Relaxed crystal structures

RbNa2SbS4 (I-42m), relaxed in r2SCAN+rVV10:
{"group": "I-42m", "cell": {"a": 7.251, "c": 8.448}, "sites": [["Rb", "2a", 0, 0, 0], ["Na", "4d", 0, 0.5, 0.25], ["Sb", "2b", 0, 0, 0.5], ["S", "8i", 0.1896, 0.1896, 0.3456]]}

RbAg2VS4 (I-42m), relaxed in r2SCAN+rVV10:
{"group": "I-42m", "cell": {"a": 6.67, "c": 8.445}, "sites": [["Rb", "2a", 0, 0, 0], ["Ag", "4d", 0, 0.5, 0.25], ["V", "2b", 0, 0, 0.5], ["S", "8i", 0.186, 0.186, 0.3506]]}

Ba2VSeS4 (C2/m), relaxed in r2SCAN+rVV10:
{"group": "C2/m", "cell": {"a": 16.834, "b": 6.358, "c": 9.025, "beta": 114.85}, "sites": [["Ba", "4i", 0.1805, 0, 0.0733], ["Ba", "4i", 0.6, 0, 0.3743], ["V", "4i", 0.1665, 0, 0.6572], ["S", "4i", 0.1747, 0, 0.4224], ["S", "4i", 0.2949, 0, 0.858], ["S", "8j", 0.1021, 0.2638, 0.6962], ["Se", "4g", 0, 0.3113, 0]]}

Ba2VSeS4 (P-1), relaxed in r2SCAN+rVV10:
{"group": "P-1", "cell": {"a": 6.188, "b": 9.059, "c": 8.999, "alpha": 114.24, "beta": 87.17, "gamma": 105.51}, "sites": [["Ba", "2i", 0.1114, 0.2139, 0.3757], ["Ba", "2i", 0.3609, 0.6743, 0.9566], ["V", "2i", 0.3536, 0.671, 0.3508], ["Se", "2i", 0.1906, -0.0013, -0.0237], ["S", "2i", 0.2288, 0.8671, 0.3536], ["S", "2i", 0.1688, 0.435, 0.1598], ["S", "2i", 0.314, 0.2885, 0.7269], ["S", "2i", 0.3344, 0.6518, 0.5827]]}

Sr2VSeS4 (P-1), relaxed in r2SCAN+rVV10:
{"group": "P-1", "cell": {"a": 5.934, "b": 8.807, "c": 8.611, "alpha": 114.18, "beta": 89.06, "gamma": 102.96}, "sites": [["Sr", "2i", 0.1223, 0.2234, 0.3741], ["Sr", "2i", 0.3716, 0.6789, 0.9605], ["V", "2i", 0.3429, 0.6695, 0.3507], ["Se", "2i", 0.1968, -0.0022, -0.0323], ["S", "2i", 0.2152, 0.8754, 0.3544], ["S", "2i", 0.1508, 0.4317, 0.1518], ["S", "2i", 0.3176, 0.3011, 0.7319], ["S", "2i", 0.3313, 0.6523, 0.5935]]}

Ba2VSeS4 (C2/m), relaxed in r2SCAN+rVV10:
{"group": "C2/m", "cell": {"a": 16.801, "b": 6.472, "c": 9.024, "beta": 117.44}, "sites": [["Ba", "4i", 0.0883, 0, 0.3542], ["Ba", "4i", 0.3058, 0, 0.9181], ["V", "4i", 0.325, 0, 0.3412], ["Se", "4g", 0, 0.316, 0], ["S", "4i", 0.1918, 0, 0.1316], ["S", "4i", 0.3187, 0, 0.5733], ["S", "8j", 0.1084, 0.2382, 0.6898]]}
